Relaxed surfaces of V4Nb2O9 (Cc)

Miller indices refer to the conventional cell with roughly a = 5.1 Å, b = 8.9 Å, c = 14.6 Å, beta = 103.4°. A slab's termination, or an adsorbate's site, needn't be the most stable one. Unless it was free, the lattice is the bulk crystal's, which may come from another functional.

A (001) slab (4 Nb, 18 O and 8 V atoms), relaxed in r2SCAN with the first 11 atoms held:
30
Lattice="5.0989 0 0 2.5494 4.4291 0 0 0 27.8795" pbc="T T F"
V 0.743 0.009 12.13
V 3.4 1.505 12.273
V 5.948 2.934 12.271
O 1.691 1.427 13.336
O 4.235 3.008 13.326
O 4.201 0.008 13.374
Nb 2.502 0 14.505
O 3.281 1.443 15.731
O 5.898 3.023 15.738
O 3.426 4.388 15.733
Nb 2.498 2.959 16.699
Nb 1.218 0.023 7.982
O 4.498 0.004 8.436
O 1.841 1.775 8.361
O 4.427 2.74 8.417
Nb 3.373 1.302 9.611
V 5.943 3.21 9.606
O 5.027 1.596 10.923
O 2.458 2.846 10.929
O 2.562 0.002 11.096
V 5.046 1.473 16.809
O 1.652 1.565 18.083
O 4.085 2.866 18.093
O 6.884 4.381 18.081
V 5.074 4.404 19.21
V 5.116 1.426 19.454
V 2.567 2.883 19.608
O 5.919 2.932 20.218
O 3.434 1.327 20.263
O 3.485 4.36 20.281

A (010) slab (12 Nb, 54 O and 24 V atoms), relaxed in r2SCAN:
90
Lattice="5.0989 0 0 1.7021 14.2305 0 0 0 29.61" pbc="T T F"
O 3.475 3.356 7.3
O 1.57 1.229 7.584
V 5.12 2.354 7.718
Nb 2.553 2.601 8.686
O 4.098 1.171 8.865
O 0.848 3.68 8.902
V 4.129 14.2 8.864
O 4.319 6.057 9.01
V 5.781 7.302 9.018
O 2.594 12.911 8.997
V 4.981 0.04 10.333
O 3.422 3.581 10.332
Nb 4.962 4.727 10.314
O 1.578 6.049 10.285
O 4.985 13.019 10.339
O 1.741 1.161 10.362
O 5.063 8.352 10.45
O 1.858 10.581 10.433
V 3.325 7.142 10.49
Nb 3.244 11.991 10.556
V 2.498 2.518 11.836
O 0.758 3.605 11.797
O 4.244 5.918 11.802
Nb 5.958 9.731 11.792
O 4.259 10.676 11.758
O 4.182 1.249 11.934
V 5.936 7.026 11.883
O 2.51 13.127 11.879
V 4.263 14.191 11.868
O 2.47 8.322 11.965
O 1.615 1.248 13.233
O 5.035 8.356 13.223
Nb 5.064 2.637 13.313
V 3.413 7.03 13.3
V 3.354 9.625 13.342
O 1.578 10.702 13.345
V 6.786 14.211 13.34
O 3.357 3.591 13.405
O 1.691 5.99 13.384
O 5.098 13.11 13.384
V 2.445 0.083 14.807
O 4.307 1.211 14.802
O 0.878 3.586 14.765
Nb 2.507 4.808 14.806
O 4.204 5.949 14.819
V 5.845 7.199 14.803
O 2.609 8.326 14.808
O 4.279 10.701 14.845
Nb 5.908 11.923 14.804
O 2.505 13.065 14.791
O 1.697 5.994 16.226
O 1.659 10.706 16.205
O 5.091 13.105 16.226
V 5.052 2.51 16.268
O 3.277 3.587 16.265
V 3.385 7.095 16.27
Nb 3.366 9.752 16.297
V 1.715 14.145 16.31
O 1.634 1.241 16.387
O 5.015 8.363 16.377
O 4.168 1.207 17.645
O 4.209 6.012 17.731
V 0.863 7.076 17.742
O 2.484 8.364 17.676
V 4.238 14.141 17.727
Nb 2.557 2.616 17.818
V 5.899 9.634 17.774
O 4.159 10.72 17.813
O 2.545 13.033 17.808
O 0.858 3.561 17.852
V 5.023 0.026 19.12
Nb 4.943 4.876 19.054
O 1.662 1.237 19.16
O 3.556 3.465 19.177
O 5.142 8.277 19.248
O 1.584 5.903 19.271
V 3.283 7.156 19.277
O 1.723 10.696 19.278
Nb 3.263 11.843 19.296
O 4.979 13.164 19.325
V 2.381 0.187 20.592
O 4.292 5.796 20.613
O 2.621 13.173 20.6
V 5.828 7.084 20.746
O 2.4 8.286 20.745
O 4.248 10.795 20.708
Nb 5.953 9.716 20.924
V 3.422 9.47 21.892
O 4.97 8.344 22.026
O 1.777 10.471 22.31

A (112) slab (16 Nb, 72 O and 32 V atoms, net moment 4 μB), relaxed in r2SCAN with the first 48 atoms held:
120
Lattice="5.1104 0 0 -1.6715 18.4749 0 0 0 27.9575" pbc="T T F"
Nb 3.885 3.128 11.636
O 2.206 7.935 11.557
V 0.503 12.449 11.573
O -1.177 17.164 11.562
O 2.967 5.071 11.822
O -0.431 14.322 11.841
Nb 1.318 0.5 11.901
Nb 3.038 9.738 11.901
O 2.181 2.334 12.193
V 3.908 6.933 12.239
O 3.834 11.602 12.22
V 0.532 16.176 12.245
V 1.315 4.141 12.695
O -0.434 8.83 12.654
O 1.288 18.08 12.654
Nb 3.042 13.301 12.766
O 0.573 6.085 13.048
O 2.308 15.311 13.033
V 1.286 8.036 13.346
O 4.661 3.352 13.421
V 3.014 17.274 13.35
O 1.341 12.616 13.452
O 0.478 0.571 13.76
O 2.183 9.803 13.754
O 2.967 7.092 14.198
O -0.389 16.343 14.213
O 2.245 4.288 14.543
V 3.886 8.988 14.499
O -1.145 13.471 14.488
V 0.503 18.231 14.503
O 3.061 1.507 14.966
Nb 1.342 5.947 15.04
O -0.338 10.753 14.961
V 3.07 15.267 14.977
O 0.424 7.889 15.226
O 2.135 17.141 15.245
Nb 3.885 3.318 15.305
Nb 0.495 12.556 15.305
V 4.77 0.519 15.649
O -0.363 5.152 15.597
V 1.364 9.751 15.642
O 1.291 14.42 15.624
O 0.416 2.423 16.058
V 3.881 6.959 16.099
O 2.133 11.648 16.058
Nb 0.499 16.119 16.17
O -0.235 18.13 16.437
O 3.139 8.903 16.452
O 2.931 1.501 7.482
O -0.337 10.777 7.565
V 3.897 3.245 7.668
O 4.163 7.975 7.673
O 0.661 17.225 7.679
V 0.653 12.519 7.762
O -0.321 5.085 8.039
O 1.427 14.407 8.052
O 0.42 2.138 8.238
V 3.221 9.683 8.207
Nb 1.53 0.465 8.255
O 2.19 11.467 8.391
Nb 0.276 6.946 8.54
Nb 2.075 16.303 8.602
O 3.155 17.968 8.582
O 1.449 8.711 8.664
V 1.348 4.027 8.831
V 2.956 13.277 9.002
O 2.039 5.961 9.191
O -1.348 15.236 9.168
V 3.939 1.286 9.265
Nb 0.589 10.336 9.261
O 3.151 3.218 9.594
O -0.244 12.535 9.571
V 3.794 5.168 9.864
V 0.434 14.452 9.896
O 2.178 0.51 10.032
O 3.974 9.768 10.067
O -0.414 6.96 10.349
O 1.331 16.266 10.371
O 0.357 4.268 10.813
O 2.129 13.553 10.841
O 1.431 10.69 11.047
O 4.83 1.472 11.118
V 1.324 6.145 11.082
V 3.065 15.409 11.084
V 2.123 1.618 16.762
O 2.084 6.162 16.836
V 3.852 10.851 16.75
O -1.185 15.437 16.851
O 3.044 3.414 17.101
O -0.357 12.654 17.09
O 3.867 0.704 17.579
O 0.457 9.951 17.595
O -0.306 7.133 17.94
V 1.327 11.866 17.94
O 1.456 16.285 17.865
V 4.703 2.603 17.963
O 0.589 4.267 18.448
V 0.535 18.09 18.384
Nb 3.939 8.801 18.549
O 2.349 13.509 18.451
O 1.273 1.535 18.707
O 3.024 10.778 18.652
Nb 1.375 6.262 18.801
Nb 3.125 15.526 18.841
V 2.354 3.314 18.89
V -0.99 12.565 18.892
O 2.203 7.999 19.144
O -1.199 17.262 19.119
Nb 4.564 0.527 19.542
O 2.878 5.205 19.455
V 1.342 9.866 19.461
O -0.501 14.428 19.49
O 0.628 11.752 19.85
O 4.021 2.551 19.906
V 4.507 4.46 19.909
V 1.146 13.665 19.903
O -0.336 9.038 20.131
O 1.374 18.307 20.221
O 0.406 5.968 20.373
O 2.121 15.235 20.367

A (13-4) slab (20 Nb, 90 O and 40 V atoms, net moment 2 μB), relaxed in r2SCAN with the first 60 atoms held:
150
Lattice="8.8382 0 0 -2.9661 16.5853 0 0 0 25.7995" pbc="T T F"
Nb 3.711 6.724 10.859
V 6.669 6.804 10.929
Nb 5.18 15.011 10.868
V 2.223 15.111 10.905
O 3.793 5.019 11.824
O 0.737 5.053 11.78
O -0.67 13.341 11.775
O 5.093 13.309 11.832
Nb 5.19 3.526 11.931
O 6.617 4.98 11.893
Nb 3.707 11.819 11.931
O 2.27 13.284 11.884
O 6.608 2.093 12.03
O 5.123 10.39 12.041
V 2.295 0.632 12.141
O 0.764 2.053 12.115
O 3.715 2.122 12.075
O -0.711 10.336 12.112
O 2.24 10.407 12.087
V 8.084 0.736 12.246
O 5.159 7.512 12.222
V 0.821 8.917 12.154
O 3.694 15.815 12.209
V 5.163 0.713 12.279
V 3.684 9.003 12.288
V 6.607 9.023 12.251
O 2.331 7.433 12.357
O -0.788 7.465 12.386
O 0.825 15.721 12.363
O -2.291 15.776 12.356
Nb -0.702 5.412 13.051
V 2.256 5.492 13.121
Nb 0.768 13.699 13.061
V -2.189 13.799 13.097
O -0.62 3.707 14.017
O 5.162 3.741 13.972
O 0.681 11.997 14.025
O 3.756 12.029 13.967
Nb 0.778 2.213 14.124
O 2.205 3.667 14.086
Nb -0.706 10.506 14.123
O 6.696 11.971 14.077
O 2.196 0.781 14.222
O 0.711 9.077 14.234
O 5.19 0.741 14.307
O 8.141 0.809 14.267
V 5.246 7.604 14.346
O 3.715 9.024 14.304
O 6.666 9.095 14.279
V 3.755 15.905 14.333
O 0.747 6.2 14.415
V 2.195 7.71 14.444
O -0.718 14.502 14.401
V 0.706 16.009 14.438
O 6.757 6.121 14.549
V -0.729 7.691 14.481
O 2.135 14.463 14.548
V -2.216 15.986 14.472
O 3.638 6.153 14.578
O 5.251 14.408 14.555
O 6.74 4.318 7.286
O 6.596 7.28 7.314
O 2.277 12.565 7.325
O 2.264 15.541 7.319
O 3.995 4.484 7.536
O 4.968 12.843 7.543
O -0.651 15.935 7.531
O 0.663 7.644 7.568
O 0.815 4.484 7.794
Nb 5.482 5.678 7.775
O -0.753 12.757 7.771
Nb 3.42 13.994 7.766
O 6.82 1.65 7.905
V 5.385 2.961 7.918
V 8.118 3.041 7.858
V 2.419 3.199 7.905
O 5.232 10.025 7.915
V 3.775 11.218 7.915
V 0.768 11.364 7.906
V 6.457 11.536 7.872
O 3.813 1.668 8.02
O -0.811 10.026 8.049
O 2.241 9.971 8.037
O 0.837 1.829 8.077
Nb -0.9 8.041 8.356
Nb 0.895 16.274 8.367
V -2.134 16.481 8.749
V 2.153 8.123 8.792
Nb 0.695 4.938 9.634
O -0.701 6.336 9.581
O 5.155 6.335 9.572
Nb -0.694 13.216 9.638
O -2.169 14.563 9.648
O 0.719 14.634 9.584
O 3.729 14.622 9.568
O 2.204 6.248 9.673
O 8.226 3.367 9.829
O 6.742 11.666 9.836
V 6.704 1.878 9.939
O 5.151 3.272 9.894
O 2.19 3.478 9.879
O 3.63 11.573 9.891
O 0.719 11.764 9.877
O 2.275 0.508 10.048
V 5.214 10.199 9.952
V 0.873 2.002 10.12
V 3.563 2.03 10.063
O 0.723 8.793 10.067
O 6.778 8.75 10.146
V -0.649 10.289 10.104
V 2.06 10.317 10.065
O 5.036 0.492 10.15
O 8.235 0.459 10.185
O 3.584 8.786 10.21
Nb 3.702 4.105 15.327
V 6.602 4.199 15.295
Nb 5.226 12.397 15.32
V 2.314 12.491 15.277
Nb 5.237 1.091 16.177
O 0.786 2.397 16.165
Nb 3.693 9.398 16.172
O -0.738 10.671 16.184
V -0.651 14.66 16.446
O 6.636 2.423 16.517
O 5.164 4.984 16.544
V 0.827 6.374 16.452
O -0.761 7.594 16.503
O 2.329 7.875 16.523
O 5.109 7.886 16.498
O 2.282 10.715 16.466
O 3.806 13.263 16.518
O -2.182 15.949 16.495
O 0.931 16.119 16.515
O 3.686 16.189 16.482
O 3.822 2.34 16.579
V 3.738 6.402 16.587
V 6.566 6.518 16.557
O 5.101 10.661 16.586
V 2.371 14.658 16.573
V 5.18 14.849 16.567
O -0.872 4.994 16.815
O 2.356 4.962 16.82
O 0.954 13.238 16.824
O -2.277 13.314 16.761
V 2.221 3.112 17.339
Nb -0.524 3.175 17.383
Nb 0.578 11.426 17.386
V 6.678 11.475 17.351
O 0.784 3.233 18.691
O -0.699 11.551 18.705

A (102) slab (24 Nb, 108 O and 48 V atoms, net moment 4 μB), relaxed in r2SCAN with the first 68 atoms held:
180
Lattice="8.8581 0 0 0 19.6804 0 0 0 25.9442" pbc="T T F"
O 1.443 3.118 11.077
O 7.452 3.066 11.121
O 1.406 12.906 11.121
O 7.415 12.958 11.077
O 4.388 3.016 11.18
O 4.47 12.856 11.18
Nb 0 4.542 11.361
Nb 0 14.382 11.361
O 4.437 5.947 11.527
O 4.421 15.787 11.527
V 1.46 1.123 11.613
O 1.427 5.948 11.582
O 7.437 5.958 11.585
V 7.398 10.963 11.613
O 1.421 15.799 11.585
O 7.431 15.788 11.582
Nb 7.388 1.198 11.686
V 2.934 7.299 11.709
V 5.934 7.297 11.709
V 0.009 7.475 11.73
Nb 1.47 11.038 11.686
V 2.924 17.137 11.709
V 5.924 17.14 11.709
V 8.85 17.315 11.73
O 1.576 8.898 11.931
O 7.287 8.883 11.95
O 1.571 18.723 11.95
O 7.282 18.738 11.931
O 4.449 8.762 12.013
O 4.409 18.602 12.013
O 5.872 1.357 12.92
O 2.986 11.197 12.92
O 3.023 1.305 12.964
O 8.817 1.255 13.024
O 0.041 11.095 13.024
O 5.835 11.145 12.964
Nb 4.429 2.781 13.204
Nb 4.429 12.621 13.204
O 0.008 4.186 13.371
O 3.008 4.197 13.428
O 5.856 4.187 13.426
O 3.002 14.027 13.426
O 5.85 14.037 13.428
O 8.85 14.026 13.371
V 2.969 9.202 13.457
Nb 5.899 9.277 13.529
V 5.889 19.042 13.457
Nb 2.959 19.117 13.529
V 1.505 5.536 13.552
V 7.363 5.538 13.553
V 4.438 5.714 13.574
V 1.495 15.378 13.553
V 7.353 15.376 13.552
V 4.42 15.554 13.574
O 2.858 7.122 13.793
O 6.005 7.137 13.775
O 2.853 16.977 13.775
O 6 16.962 13.793
O 0.02 7.001 13.857
O 8.838 16.841 13.857
O 1.406 9.384 14.808
O 7.415 9.436 14.764
O 7.452 19.224 14.808
O 1.443 19.276 14.764
O 4.47 9.334 14.867
O 4.388 19.174 14.867
Nb 0 1.02 15.048
Nb 0 10.86 15.048
O 1.368 6.513 7.36
O 7.556 6.47 7.402
O 1.302 16.311 7.402
O 7.49 16.353 7.36
Nb 0.115 7.751 7.776
O 1.354 9.459 7.804
O 7.522 9.49 7.84
O 4.487 9.655 7.809
Nb 8.743 17.591 7.776
O 1.336 19.331 7.84
O 7.504 19.299 7.804
O 4.371 19.495 7.809
V 1.51 4.563 7.927
V 7.348 14.403 7.927
V 2.889 0.873 8.047
V 5.909 1.007 7.999
V 5.969 10.713 8.047
V 2.949 10.847 7.999
O 1.628 2.531 8.128
O 7.207 2.667 8.098
Nb 7.47 4.639 8.103
O 7.23 12.371 8.128
O 1.651 12.507 8.098
Nb 1.389 14.479 8.103
V 8.843 1.199 8.201
V 0.015 11.039 8.201
O 4.355 2.365 8.427
O 4.503 12.205 8.427
O 5.716 4.901 9.002
O 3.142 14.741 9.002
O 3.076 4.875 9.167
O 5.782 14.715 9.167
O 0.104 4.74 9.316
O 8.754 14.581 9.316
Nb 4.433 6.269 9.635
Nb 4.426 16.109 9.635
V 5.846 2.899 9.748
O 0.026 7.685 9.697
O 3.027 7.711 9.703
O 5.859 7.693 9.715
V 3.012 12.739 9.748
O 2.999 17.533 9.715
O 8.833 17.525 9.697
O 5.831 17.551 9.703
Nb 2.958 2.975 9.766
V 1.53 9.08 9.824
V 7.36 9.065 9.842
Nb 5.9 12.815 9.766
V 1.498 18.905 9.842
V 7.328 18.92 9.824
V 4.441 9.243 9.902
V 4.417 19.083 9.902
O 2.829 0.823 10.048
O 6.024 0.831 10.047
O 2.834 10.672 10.047
O 6.029 10.663 10.048
O 8.829 0.676 10.197
O 0.029 10.516 10.197
O 4.517 2.437 15.183
O 4.341 12.277 15.183
O 1.446 2.42 15.329
O 7.453 2.428 15.344
V 7.34 7.463 15.327
O 1.405 12.268 15.344
O 7.412 12.26 15.329
V 1.518 17.303 15.327
V 2.968 3.744 15.395
V 6.041 3.826 15.377
V 5.89 13.584 15.395
V 2.817 13.666 15.377
V 0.016 3.963 15.451
Nb 1.477 7.525 15.53
V 8.842 13.803 15.451
Nb 7.381 17.365 15.53
O 4.458 5.218 15.625
O 7.273 5.391 15.629
O 4.4 15.058 15.625
O 1.585 15.232 15.629
O 1.635 5.38 15.65
O 7.223 15.221 15.65
O 0.038 7.596 16.583
O 8.821 17.436 16.583
O 3.001 7.733 16.781
O 5.796 7.683 16.824
Nb 4.433 9.297 16.777
O 3.062 17.523 16.824
O 5.857 17.573 16.781
Nb 4.425 19.137 16.777
O 0.044 0.823 16.97
O 8.814 10.663 16.97
V 4.447 2.256 17.109
V 4.411 12.096 17.109
V 3.094 5.662 17.154
V 5.765 15.502 17.154
O 5.787 0.719 17.281
O 3.085 0.76 17.31
V 7.324 2.11 17.341
V 1.49 2.175 17.323
Nb 5.553 5.793 17.305
O 3.071 10.559 17.281
O 5.773 10.6 17.31
V 1.534 11.95 17.341
V 7.368 12.015 17.323
Nb 3.305 15.634 17.305
O 0.046 3.379 17.416
O 2.919 3.572 17.424
O 5.938 3.688 17.398
O 8.812 13.22 17.416
O 5.939 13.412 17.424
O 2.92 13.528 17.398
O 4.342 5.863 18.676
O 4.516 15.703 18.676

A (13-6) slab (24 Nb, 108 O and 48 V atoms, net moment 8 μB), relaxed in r2SCAN with the first 68 atoms held:
180
Lattice="8.8382 0 0 -2.9794 19.7042 0 0 0 25.9524" pbc="T T F"
Nb 0.764 5.514 10.895
Nb 3.693 15.367 10.894
O -0.633 6.994 11.122
O 5.149 7.038 11.087
O 5.08 16.842 11.13
O -0.683 16.886 11.081
O 2.192 6.94 11.181
O 2.257 16.805 11.175
O 0.733 9.336 12.065
O 3.681 19.201 12.055
O 6.744 9.229 12.179
O 3.625 9.254 12.214
O -2.304 19.13 12.189
O 0.812 19.075 12.184
V 2.295 0.879 12.3
V 5.233 10.721 12.311
V 8.084 0.957 12.426
Nb 3.711 7.104 12.406
V 2.181 10.802 12.43
Nb 0.754 16.948 12.414
V 5.163 0.928 12.453
O 6.608 2.328 12.517
V 6.669 7.166 12.492
V -0.742 10.775 12.461
O 0.698 12.182 12.529
V -2.202 17.038 12.472
O 0.764 2.27 12.591
O 3.715 2.346 12.567
O 3.701 12.114 12.586
O 6.653 12.189 12.578
Nb 5.19 3.747 12.74
Nb -0.719 13.599 12.74
O 0.737 5.27 12.932
O 3.743 15.119 12.926
O 3.793 5.227 12.968
O 6.617 5.173 13.026
O -2.156 15.038 13.02
O 0.667 15.074 12.975
O 5.159 7.569 13.911
O -0.731 17.433 13.9
O 2.331 7.462 14.024
O 5.237 17.308 14.029
O 2.121 17.363 14.034
O -0.788 7.486 14.059
V 3.741 18.816 14.145
V 0.821 8.953 14.156
Nb -0.702 5.337 14.251
V 2.256 5.399 14.337
V 3.684 9.008 14.307
V 6.607 9.035 14.275
Nb 5.18 15.181 14.259
V 2.223 15.27 14.317
V -2.229 18.864 14.299
V 0.692 18.894 14.271
O 5.19 0.503 14.436
O 2.196 0.561 14.362
O 8.141 0.579 14.413
O -0.711 10.347 14.432
O 2.24 10.421 14.423
O 5.123 10.414 14.375
Nb 0.778 1.98 14.585
Nb 3.707 11.832 14.585
O 5.162 3.503 14.777
O 8.219 3.459 14.813
O 5.093 13.307 14.82
O -0.67 13.351 14.772
O 2.205 3.406 14.872
O 2.27 13.271 14.865
O 5.182 10.617 7.337
O 2.199 0.739 7.372
O 6.709 3.048 8.405
O 0.81 12.905 8.42
O 3.799 2.853 8.543
O 0.711 3.024 8.613
O 6.734 12.804 8.562
Nb 3.428 0.806 8.713
V 8.003 4.413 8.718
O 3.866 5.801 8.687
O 6.543 5.859 8.691
Nb 3.952 10.638 8.653
O 3.678 12.806 8.697
V 2.102 14.284 8.746
O -2.03 15.665 8.723
O 0.642 15.732 8.668
V 0.778 0.957 8.775
V 2.327 4.348 8.753
V 5.282 4.298 8.771
V 6.596 10.764 8.802
V -0.61 14.147 8.769
V 5.284 14.214 8.806
O 3.706 15.488 8.935
O 0.777 5.643 8.953
O 3.813 8.704 9.136
O 0.653 18.602 9.117
Nb 5.148 7.137 9.184
O 6.609 8.666 9.16
Nb -0.739 16.999 9.186
O -2.158 18.531 9.167
O 0.742 8.784 9.346
O 3.715 18.638 9.342
O 2.187 1.246 10.235
O 5.154 11.125 10.243
O 8.216 1.138 10.32
O 5.038 1.174 10.341
O -0.829 10.995 10.346
O 2.358 10.987 10.327
V 6.667 2.62 10.432
Nb -0.697 8.849 10.401
V 0.804 12.466 10.443
Nb 5.141 18.703 10.416
V 0.723 2.742 10.626
V 3.652 2.709 10.585
V 2.29 8.912 10.638
V 6.59 12.596 10.59
V 2.163 18.784 10.62
O 5.152 4.031 10.727
O 8.106 4.12 10.692
V 3.621 12.532 10.66
O -0.72 13.89 10.727
O 2.211 13.963 10.71
O 2.207 4.095 10.762
O 5.089 13.914 10.789
O 0.754 5.773 15.773
O 3.703 15.642 15.761
O 3.646 5.736 15.924
O 6.724 5.663 15.914
O -2.283 15.596 15.889
O 0.813 15.56 15.851
V 5.259 7.174 16.036
V -0.667 17.044 16.012
Nb 3.717 3.555 16.158
V 6.628 3.609 16.19
V -0.746 7.188 16.193
V 2.172 7.248 16.16
Nb 0.762 13.394 16.185
V 6.709 13.489 16.18
V 2.163 17.042 16.221
V 5.1 17.105 16.164
O 3.599 18.461 16.231
Nb 5.225 0.261 16.315
O 0.685 8.629 16.258
O 3.719 8.591 16.271
O 6.685 8.661 16.295
Nb -0.701 10.096 16.312
O -2.205 18.471 16.265
O 0.783 18.528 16.279
O 0.849 1.775 16.648
O 3.635 11.612 16.644
O 3.873 1.636 16.759
O 0.625 11.487 16.792
O 6.817 11.476 16.841
O 6.537 1.602 16.861
O -0.656 13.991 17.537
O 5.174 4.087 17.559
O 2.387 3.939 17.823
O 7.954 3.891 17.837
V 0.84 5.381 17.793
O 5.361 13.681 17.842
O 2.132 13.875 17.753
V 3.791 15.255 17.778
V 0.79 15.479 17.835
Nb 8.236 1.885 17.892
V 3.741 5.453 17.937
Nb 5.117 11.695 17.855
V -2.209 15.287 17.925
V 2.299 1.921 17.976
V 6.568 5.551 17.961
V 2.207 11.836 17.983
O -0.748 6.594 18.104
O 5.111 6.931 18.132
O 2.315 16.567 18.106
O -0.806 16.788 18.109
O 2.352 6.916 18.195
Nb 3.622 8.612 18.183
O 5.294 16.786 18.169
Nb -2.08 18.453 18.169
O 2.382 9.875 18.545
O 8.331 0.081 18.589
O 5.038 9.906 18.605
O -0.833 19.701 18.596

A (11-1) slab (12 Nb, 54 O and 24 V atoms, net moment 2 μB), relaxed in r2SCAN with the first 38 atoms held:
90
Lattice="5.1104 0 0 0.8491 14.3068 0 0 0 28.9348" pbc="T T F"
O 2.262 5.93 11.786
V 0.486 7.098 11.851
O 3.887 8.277 12.077
O 5.487 10.673 12.312
V 2.141 11.743 12.367
O 3.794 13.017 12.419
V 2.146 14.305 12.694
O 4.704 1.102 12.754
O 1.245 3.457 12.964
V 3.024 4.512 13.115
O 4.676 5.81 13.348
V 2.968 7.078 13.408
O 1.242 8.14 13.496
Nb 4.711 9.304 13.607
O 3.071 10.527 13.766
O 1.399 12.852 14.001
V 4.734 14.024 14.04
O 2.183 0.905 14.278
O 3.862 3.287 14.55
Nb 0.452 4.257 14.559
O 2.089 5.632 14.64
V 0.457 6.926 14.898
O 3.871 8.027 14.96
O 5.574 10.38 15.121
Nb 2.168 11.334 15.298
O 3.793 12.737 15.526
V 2.112 14.006 15.603
O 4.653 0.75 15.685
Nb 3.015 1.923 15.805
O 1.376 3.147 15.887
O 4.829 5.474 16.181
V 3.052 6.642 16.246
O 1.343 7.822 16.473
O 2.943 10.217 16.707
V 4.708 11.287 16.762
O 1.25 12.562 16.815
O 2.16 0.646 17.149
V 4.712 13.85 17.09
O 4.701 6.422 7.48
V 3.102 7.427 7.774
O 1.453 8.744 7.797
O 3.78 3.976 8.641
V 0.35 5.038 8.698
V 5.417 7.568 8.928
O 2.025 6.26 8.996
O 3.81 8.738 9.1
Nb 1.995 9.715 9.409
O 5.747 11.064 9.389
O 3.796 13.228 9.762
V 1.364 0.075 9.95
O 4.854 1.312 9.896
O 1.23 3.668 10.044
Nb 2.908 4.592 10.09
O 4.655 6.119 10.226
V 3.063 7.354 10.471
O 1.281 8.424 10.592
O 3.033 10.795 10.736
Nb 4.691 11.843 10.813
V 3.792 0.171 11.158
O 1.207 13.175 11.177
O 2.123 1.283 11.323
Nb 0.385 2.366 11.407
O 3.885 3.603 11.482
O 3.823 2.998 17.284
V 0.513 4.024 17.523
O 2.064 5.43 17.672
V 5.474 6.592 17.825
O 3.761 7.65 17.924
Nb 2.086 8.907 17.962
O 5.642 10.086 18.197
O 3.971 12.415 18.418
V 2.206 13.578 18.433
O 4.734 0.462 18.653
O 4.626 5.153 18.935
O 1.533 2.979 19.114
Nb 3.406 3.616 19.158
V 2.946 6.334 19.178
O 1.433 7.551 19.254
O 3.076 9.808 19.548
Nb 4.689 10.908 19.829
O 1.23 12.354 19.919
Nb 0.308 1.698 19.968
V 4.614 13.612 20.041
O 2.031 0.34 20.096
O 4.179 2.968 20.755
V 2.14 10.854 20.891
O 3.672 12.15 21.128
O 5.568 10.04 21.228
O 4.854 0.399 21.392
V 2.058 13.449 21.435

A (11-1) slab (12 Nb, 54 O and 24 V atoms, net moment 1.1 μB), relaxed in r2SCAN with the first 38 atoms held:
90
Lattice="5.1104 0 0 0.8491 14.3068 0 0 0 28.9348" pbc="T T F"
O 2.262 5.93 11.786
V 0.486 7.098 11.851
O 3.887 8.277 12.077
O 5.487 10.673 12.312
V 2.141 11.743 12.367
O 3.794 13.017 12.419
V 2.146 14.305 12.694
O 4.704 1.102 12.754
O 1.245 3.457 12.964
V 3.024 4.512 13.115
O 4.676 5.81 13.348
V 2.968 7.078 13.408
O 1.242 8.14 13.496
Nb 4.711 9.304 13.607
O 3.071 10.527 13.766
O 1.399 12.852 14.001
V 4.734 14.024 14.04
O 2.183 0.905 14.278
O 3.862 3.287 14.55
Nb 0.452 4.257 14.559
O 2.089 5.632 14.64
V 0.457 6.926 14.898
O 3.871 8.027 14.96
O 5.574 10.38 15.121
Nb 2.168 11.334 15.298
O 3.793 12.737 15.526
V 2.112 14.006 15.603
O 4.653 0.75 15.685
Nb 3.015 1.923 15.805
O 1.376 3.147 15.887
O 4.829 5.474 16.181
V 3.052 6.642 16.246
O 1.343 7.822 16.473
O 2.943 10.217 16.707
V 4.708 11.287 16.762
O 1.25 12.562 16.815
O 2.16 0.646 17.149
V 4.712 13.85 17.09
O 4.667 6.395 7.511
O 1.549 8.817 7.698
V 3.099 7.44 7.794
O 3.802 3.935 8.651
V 0.325 5.043 8.703
V 5.526 7.573 8.896
O 2.053 6.214 8.974
O 3.831 8.705 9.107
Nb 2.028 9.683 9.368
O 5.75 11.058 9.384
O 3.817 13.225 9.765
V 1.371 0.055 9.948
O 4.846 1.29 9.926
O 1.237 3.695 10.061
Nb 2.938 4.61 10.088
O 4.632 6.107 10.228
V 3.025 7.369 10.484
O 1.261 8.441 10.598
O 3.043 10.799 10.741
Nb 4.701 11.803 10.781
V 3.767 0.166 11.184
O 1.191 13.182 11.188
O 2.113 1.287 11.317
Nb 0.381 2.383 11.401
O 3.891 3.602 11.495
O 3.822 2.994 17.277
V 0.503 4.028 17.525
O 2.067 5.406 17.655
V 5.486 6.602 17.808
O 3.731 7.621 17.957
Nb 2.096 8.892 17.962
O 5.642 10.088 18.2
O 3.969 12.412 18.413
V 2.206 13.579 18.43
O 4.736 0.457 18.659
O 4.593 5.17 18.927
O 1.52 2.993 19.12
Nb 3.394 3.612 19.149
V 2.876 6.29 19.205
O 1.401 7.553 19.257
O 3.078 9.803 19.557
Nb 4.691 10.897 19.82
O 1.226 12.356 19.921
Nb 0.284 1.729 19.969
V 4.607 13.607 20.033
O 2.037 0.343 20.079
O 4.158 2.984 20.766
V 2.135 10.854 20.887
O 3.671 12.147 21.118
O 5.565 10.043 21.231
O 4.844 0.393 21.373
V 2.069 13.468 21.409
